Relaxed structures: amorphous Si36Al35Y29 oxide

A learned potential made each cell by melting and quenching, and DFT then relaxed it at 0 K.

A cell of the glass, with its volume free (Al13O62Si13Y11), relaxed in r2SCAN+rVV10:
99
Lattice="10.7866 0 0 0 10.7866 0 0 0 10.7866" pbc="T T T"
O 3.71 8.359 0.107
O 7.608 4.124 0.212
O 10.047 7.118 0.191
O 4.929 5.828 0.439
O 7.997 8.906 0.384
O 8.948 1.423 0.652
O 0.406 3.804 0.944
Al 2.623 7.193 0.989
Si 8.806 7.641 1.03
O 7.576 6.536 1.204
O 2.313 1.337 1.27
Y 3.427 10.018 1.5
O 10.581 10.424 1.492
Si 7.602 4.937 1.556
Y 0.003 2.017 1.749
O 3.801 3.521 1.754
O 5.707 9.511 1.826
O 1.876 8.548 1.872
Y 8.117 10.508 1.903
Al 4.591 5.095 2.042
Si 3.08 2.269 2.409
O 3.139 6.2 2.409
O 6.322 4.584 2.504
O 8.904 4.601 2.453
O 6.912 1.412 2.558
O 9.103 8.184 2.551
O 4.207 1.14 2.887
Y 0.289 8.834 3.232
O 1.818 2.445 3.418
Si 5.557 9.158 3.412
Si 5.73 1.243 3.583
O 3.958 9.003 3.599
O 9.642 2.4 3.719
Si 9.108 3.953 3.914
O 4.524 5.147 3.879
O 6.414 7.934 3.922
Si 2.97 5.83 4.105
O 1.406 6.655 4.069
O 9.086 10.331 4.063
Al 5.996 4.249 4.332
O 5.97 10.525 4.285
O 10.292 4.787 4.617
O 5.652 2.453 4.66
O 7.76 3.981 4.775
Al 9.47 1.045 4.859
O 2.37 4.534 4.917
Y 8.182 8.446 4.944
O 10.069 7.493 4.951
Si 0.197 6.18 5.063
O 1.846 9.615 5.073
Al 1.942 2.881 5.169
Al 3.361 8.706 5.223
O 3.456 6.923 5.401
O 0.279 0.843 5.545
O 2.797 1.406 5.631
Si 1.747 0.225 5.942
O 5.752 4.605 6.08
O 8.698 1.524 6.33
O 0.611 5.904 6.622
O 7.415 6.703 6.596
O 4.242 9.323 6.579
Y 6.835 2.559 6.67
O 0.914 3.16 6.734
O 7.286 9.148 6.988
Al 3.395 6.443 7.131
Si 6.355 5.603 7.194
Al 5.72 9.878 7.348
O 1.572 0.009 7.539
O 5.793 0.845 7.541
Si 1.173 4.604 7.451
O 2.775 4.868 7.666
Y 10.473 1.376 7.804
Si 7.909 7.82 7.813
O 9.485 7.944 7.819
O 4.987 6.19 7.919
O 2.389 7.561 7.975
O 7.166 4.526 8.11
Y 3.009 9.437 8.77
O 8.357 2.277 8.932
O 0.377 4.761 8.864
O 5.288 9.612 9.043
Y 0.341 7.276 9.066
O 7.139 7.275 9.073
Al 5.397 0.892 9.322
O 9.403 10.736 9.342
O 5.55 2.814 9.353
Al 7.197 3.499 9.515
Y 4.198 4.639 9.58
O 2.495 3.383 9.933
O 1.078 9.193 9.868
O 3.713 0.658 9.953
Si 8.344 1.018 10.004
O 0.733 1.207 9.965
O 6.836 0.576 10.302
Al 2.363 1.713 10.298
Al 1.195 4.525 10.444
Al 0.018 10.404 10.493
O 2.02 6.073 10.563
Y 5.942 8 10.676

A cell of the glass, with its volume free (Al13O62Si13Y11), relaxed in r2SCAN+rVV10:
99
Lattice="10.7122 0 0 0 10.7122 0 0 0 10.7122" pbc="T T T"
Si 9.25 1.047 0.027
O 4.625 1.436 0.025
O 6.748 2.621 0.07
Si 5.151 2.99 0.232
Y 3.269 5.75 0.438
Si 1.467 0.476 0.511
O 1.703 2.166 0.494
O 9.274 2.605 0.492
Si 7.996 3.584 0.472
O 5.641 6.894 0.513
O 9.862 8.518 0.504
Y 7.909 6.66 0.98
Si 0.297 7.437 1.097
O 4.654 9.033 1.21
O 8.506 0.325 1.285
Y 6.108 0.095 1.528
O 7.372 8.826 1.587
O 7.672 4.506 1.739
O 4.887 3.385 1.766
Al 8.995 9.431 1.827
O 9.989 6.401 1.87
O 2.366 4.561 1.973
O 1.579 0.197 2.077
O 1.38 8.004 2.157
Al 5.425 7.729 2.336
Y 2.858 2.459 2.544
O 4.183 6.407 2.665
O 4.219 0.711 2.964
O 6.837 6.828 2.994
O 10.104 9.106 3.159
Al 1.276 9.544 3.217
O 6.693 1.15 3.338
Y 6.029 4.849 3.303
Al 3.052 5.295 3.434
O 5.446 9.045 3.581
Si 4.232 10.107 3.932
O 3.973 3.894 4.131
Y 10.397 6.591 4.067
O 2.834 9.363 4.053
O 1.441 2.484 4.402
Si 7.778 0.955 4.486
O 9.062 1.916 4.516
O 1.681 5.547 4.451
O 8.275 10.144 4.735
O 0.54 10.635 4.65
O 6.996 3.678 4.756
O 9.988 4.539 4.873
Al 9.85 9.32 5
Al 0.986 4.079 5.1
Y 5.241 2.256 5.228
O 8.886 7.717 5.166
Y 6.838 8.185 5.231
Al 8.64 3.462 5.277
O 5.948 6.137 5.43
O 0.638 8.138 5.43
O 4.76 10.641 5.383
Si 1.151 1.205 5.467
O 7.029 1.27 5.948
O 2.577 0.874 6.153
O 0.118 1.727 6.593
Al 3.573 10.195 6.661
O 5.229 3.821 6.828
O 1.326 4.012 6.812
Si 5.906 5.335 6.829
O 8.854 3.18 7.032
Si 0.766 8.626 6.974
O 10.216 9.75 6.961
O 4.775 8.646 7.055
Y 8.802 0.943 7.165
O 2.331 9.007 7.294
O 7.463 9.511 7.411
Al 10.536 3.385 7.54
O 7.408 5.418 7.492
O 4.81 6.088 7.784
Y 3.319 4.335 7.879
O 2.32 6.327 7.935
Al 3.644 7.5 7.904
Al 5.852 9.671 8.041
O 4.549 0.224 8.07
O 0.165 7.748 8.219
O 10.079 5.203 8.315
Si 8.498 5.542 8.671
O 2.735 2.298 8.84
Al 0.842 6.168 8.887
Y 9.075 8.959 8.913
O 0.089 2.611 9.093
O 8.569 0.555 9.349
Al 3.626 0.88 9.397
O 8.354 7.009 9.363
Si 1.502 2.923 9.743
O 1.777 4.526 9.695
O 3.774 7.763 9.675
O 6.046 9.242 9.733
O 4.485 4.131 10.012
O 8.128 4.661 9.987
O 2.489 10.542 10.187
Si 5.032 8.27 10.536
O 1.087 6.744 10.579
O 10.689 0.3 10.652

A cell of the glass, with its volume free (Al13O64Si14Y11), relaxed in r2SCAN+rVV10:
102
Lattice="10.9704 0 0 0 10.9704 0 0 0 10.9704" pbc="T T T"
O 9.596 1.507 0.034
O 0.361 8.023 0.215
O 1.052 0.158 0.271
O 3.795 7.28 0.487
O 7.117 2.11 0.719
Si 4.47 8.727 0.701
O 3.214 9.738 0.942
Si 5.552 2.384 1.037
O 6.484 5.982 1.05
O 2.481 5.022 1.435
Si 0.972 4.437 1.474
Si 1.945 10.574 1.491
O 9.302 9.917 1.563
O 5.402 3.814 1.88
Y 1.881 7.322 1.929
O 5.067 1.159 1.952
O 0.57 2.988 2.04
O 5.495 8.752 1.966
Y 9.252 2.109 2.155
O 0.133 5.593 2.271
Y 7.298 9.965 2.293
Si 6.369 5.048 2.372
O 1.1 9.502 2.422
O 2.35 0.81 2.466
O 7.826 4.421 2.741
Al 10.446 10.058 2.877
Al 3.879 1.152 3.227
O 7.839 0.821 3.268
O 10.596 0.753 3.323
O 3.58 7.787 3.259
O 5.69 5.894 3.546
Al 5.391 7.712 3.494
O 7.228 8.206 3.664
Al 0.064 5.842 4.03
Y 1.091 2.212 4.072
O 3.331 2.563 4.102
O 9.581 3.197 4.129
O 1.061 7.24 4.111
O 9.678 9.082 4.149
Si 8.46 4.347 4.278
O 4.077 10.691 4.335
O 9.213 5.872 4.474
O 0.946 4.516 4.837
Al 8.543 7.654 4.787
O 5.662 1.714 4.983
Y 2.612 8.561 5
O 7.283 3.769 5.208
Y 7.847 1.39 5.285
O 3.419 5.578 5.292
O 5.064 8.079 5.365
Y 4.879 3.682 5.454
Si 4.902 0.405 5.569
Si 10.368 9.357 5.676
O 0.937 9.727 5.657
Si 2.096 4.844 5.943
O 6.266 10.533 5.915
Al 4.552 6.601 6.206
O 7.476 7.623 6.199
O 9.897 7.906 6.213
O 9.531 10.676 6.227
O 0.991 1.521 6.292
Al 6.319 8.875 6.436
O 2.768 3.495 6.529
O 3.854 0.774 6.726
O 9.306 2.258 6.8
O 5.631 5.471 6.837
Al 10.515 0.926 7.076
Al 2.503 1.841 7.097
O 1.471 5.785 7.101
O 3.398 7.518 7.15
O 5.295 3.054 7.788
O 8.121 4.652 7.795
Si 8.874 3.214 8.042
Y 8.625 7.321 8.045
Al 6.319 4.455 8.074
Si 2.447 6.622 8.143
O 6.603 9.136 8.159
O 10.79 0.631 8.749
O 2.728 1.953 8.849
O 7.783 2.37 8.879
O 10.252 3.482 8.856
O 1.605 7.739 8.917
O 10.102 8.727 8.948
Al 4.546 1.98 9.004
O 5.45 0.5 9.115
O 3.23 5.586 9.068
O 10.405 6.275 9.198
Si 6.255 10.12 9.415
Si 0.172 7.665 9.639
O 6.169 5.053 9.727
Al 10.116 4.796 10.015
O 7.752 7.175 10
Y 0.773 2.036 10.063
O 7.671 10.655 10.151
Al 7.971 1.46 10.311
O 5.393 9.235 10.459
Y 10.077 10.227 10.504
Si 7.354 5.782 10.625
O 4.668 2.724 10.672
O 0.555 4.28 10.874
O 8.613 4.788 10.874
Y 4.153 5.188 10.907

A cell of the glass, with its volume free (Al13O62Si13Y11), relaxed in r2SCAN+rVV10:
99
Lattice="10.6388 0 0 0 10.6388 0 0 0 10.6388" pbc="T T T"
O 5.924 3.642 0.125
O 3.617 0.308 0.236
Si 5.347 5.135 0.226
Al 10.473 3.937 0.277
Al 5.475 10.511 0.257
O 3.738 5.046 0.433
O 8.674 6.984 0.378
O 0.206 5.826 0.494
O 1.541 3.477 0.59
O 4.932 8.802 0.631
O 1.635 9.492 0.755
Y 8.254 0.999 0.861
Y 1.714 1.253 1.044
O 5.976 6.24 1.235
O 10.159 0.042 1.613
O 9.335 3.972 1.621
Y 2.059 6.365 1.614
O 6.095 0.569 1.703
Si 0.578 9.499 1.978
Y 9.222 6.451 2.434
O 7.386 2.487 2.49
O 0.343 7.982 2.495
O 4.262 2.604 2.554
Y 5.472 7.78 2.795
Al 5.797 1.816 2.879
O 3.282 7.643 2.945
O 1.682 2.368 3.025
Si 8.503 3.556 2.973
O 2.983 4.855 2.986
O 1.373 10.23 3.225
Si 3.003 3.182 3.344
O 7.813 4.976 3.391
O 7.726 7.764 3.435
O 0.135 5.65 3.834
O 9.423 2.898 4.086
Y 10.558 1.147 4.232
O 5.279 5.848 4.209
Si 3.775 5.296 4.369
Y 1.831 8.433 4.417
O 9.123 10.247 4.366
O 5.549 1.252 4.502
O 6.054 9.318 4.485
Al 7.918 9.069 4.647
O 3.45 3.729 4.936
Al 6.979 5.314 4.937
O 3.526 10.299 5.047
O 2.837 6.345 5.228
Si 5.188 10.518 5.168
O 6.556 3.675 5.344
Si 10.373 5.924 5.363
O 1.618 1.742 5.569
O 8.718 6.056 5.619
O 0.22 7.466 5.677
Si 2.443 0.45 6.058
O 1.371 9.879 6.235
O 8.272 8.683 6.443
O 0.325 4.877 6.504
O 7.43 1.403 6.644
Si 7.182 2.959 6.633
O 6.485 6.09 6.594
O 4.332 7.947 6.617
Si 3.312 6.707 6.761
O 5.397 10.316 6.789
Al 7.912 7.027 6.955
Y 2.4 3.321 7.111
O 8.434 3.807 7.132
O 3.951 5.284 7.212
O 3.241 1.123 7.284
Y 10.521 8.796 7.39
O 2.099 7.306 7.579
Al 9.974 4.048 7.738
Si 4.831 9.068 7.692
Al 5.619 5.138 7.777
O 6.026 3.407 7.868
O 0.317 2.593 7.965
Y 7.473 0.012 8.223
O 6.201 8.563 8.339
O 9.837 0.103 8.452
O 8.473 6.872 8.589
O 3.691 9.523 8.776
O 1.891 4.917 8.891
Si 0.116 1.344 9.022
Al 3.491 0.909 9.073
O 3.473 2.763 9.144
Al 1.728 6.638 9.145
O 0.132 7.388 9.144
O 5.381 0.903 9.311
O 1.608 0.802 9.378
Al 6.142 2.53 9.448
O 9.717 4.736 9.379
O 5.665 5.835 9.378
O 7.727 1.827 9.58
Si 9.634 6.391 9.828
Al 2.744 3.993 10.102
Y 6.788 7.715 10.233
O 10.248 2.052 10.438
O 2.696 7.383 10.375
O 7.255 9.903 10.448
Al 3.218 9.08 10.6

A cell of the glass, with its volume free (Al14O64Si14Y10), relaxed in r2SCAN+rVV10:
102
Lattice="10.9073 0 0 0 10.9073 0 0 0 10.9073" pbc="T T T"
O 5.068 1.587 0.248
O 9.185 1.972 0.237
O 10.118 10.429 0.234
O 2.124 0.018 0.312
Y 9.896 8.149 0.41
O 7.441 0.042 0.578
Si 8.355 3.3 0.66
O 7.862 7.912 0.723
Al 6.199 8.16 0.819
Si 9.004 0.506 0.888
Y 0.231 4.886 0.891
O 2.455 5.904 0.915
O 0.991 2.787 1.109
O 6.982 2.963 1.411
Si 5.418 2.604 1.469
O 4.58 3.998 1.522
O 2.567 8.687 1.584
Si 2.281 10.291 1.76
O 9.215 3.988 1.92
O 0.451 7.082 1.946
Si 2.101 7.181 1.873
O 9.077 0.526 2.494
O 5.818 8.591 2.454
O 3.679 10.6 2.646
O 1.085 10.776 2.732
O 5.435 1.599 2.84
O 2.997 2.233 2.784
Y 7.028 10.479 3.013
Y 0.802 2.118 3.128
O 0.842 4.723 3.083
Y 3.088 4.56 3.206
O 2.856 6.811 3.261
Si 3.955 1.121 3.394
O 8.46 9.027 3.591
Al 9.044 4.402 3.679
O 9.409 6.084 3.715
Al 0.245 6.391 3.772
Y 4.253 8.657 4.071
Y 7.563 7.222 4.202
Y 10.346 9.898 4.166
O 0.503 8.041 4.334
O 7.463 4.362 4.454
O 5.401 6.803 4.61
O 10.453 1.122 4.714
O 5.758 10.216 4.741
O 2.117 3.194 4.912
O 3.619 0.986 5.013
O 10.131 3.592 4.98
O 2.353 9.5 5.148
O 7.999 1.971 5.381
O 5.512 2.67 5.378
O 3.965 4.75 5.395
O 1.008 5.947 5.384
Si 6.986 3.304 5.605
Si 9.618 2.094 5.654
Al 0.91 4.246 5.681
Al 1.607 7.724 5.695
Si 4.498 6.213 5.831
Al 3.697 3.022 5.918
O 3.324 7.305 5.978
Si 2.777 10.752 6.077
O 9.788 9.487 6.223
O 7.6 7.393 6.301
Y 5.6 0.615 6.614
O 1.562 0.687 6.625
O 7.254 3.726 7.133
O 3.942 10.344 7.081
O 9.996 2.007 7.192
O 5.384 6.103 7.2
O 1.462 3.905 7.296
O 4.085 2.284 7.434
O 0.943 8.172 7.361
Si 6.715 7.02 7.543
Si 10.351 8.985 7.605
Al 0.361 1.007 7.805
O 10.401 5.451 7.917
O 6.113 8.295 8.372
Si 0.889 4.851 8.466
O 10.767 10.324 8.453
O 7.572 6.038 8.583
O 9.461 8.084 8.625
Al 7.129 4.283 8.783
O 5.87 0.986 8.856
O 2.005 6.002 8.927
Al 9.323 6.356 8.911
Al 1.838 7.776 8.907
O 3.478 8.282 9.003
Al 4.637 2.377 9.11
O 0.954 1.259 9.42
O 5.534 3.921 9.37
Si 4.952 8.309 9.516
O 0.699 3.981 9.819
O 3.201 3.03 9.972
O 0.948 8.662 10.124
Al 0.736 10.48 10.124
O 8.171 4.081 10.187
Al 6.039 0.279 10.441
Al 1.585 2.525 10.401
Y 3.925 5.084 10.37
O 9.978 6.194 10.514
O 5.203 7.077 10.627
O 5.443 9.503 10.57
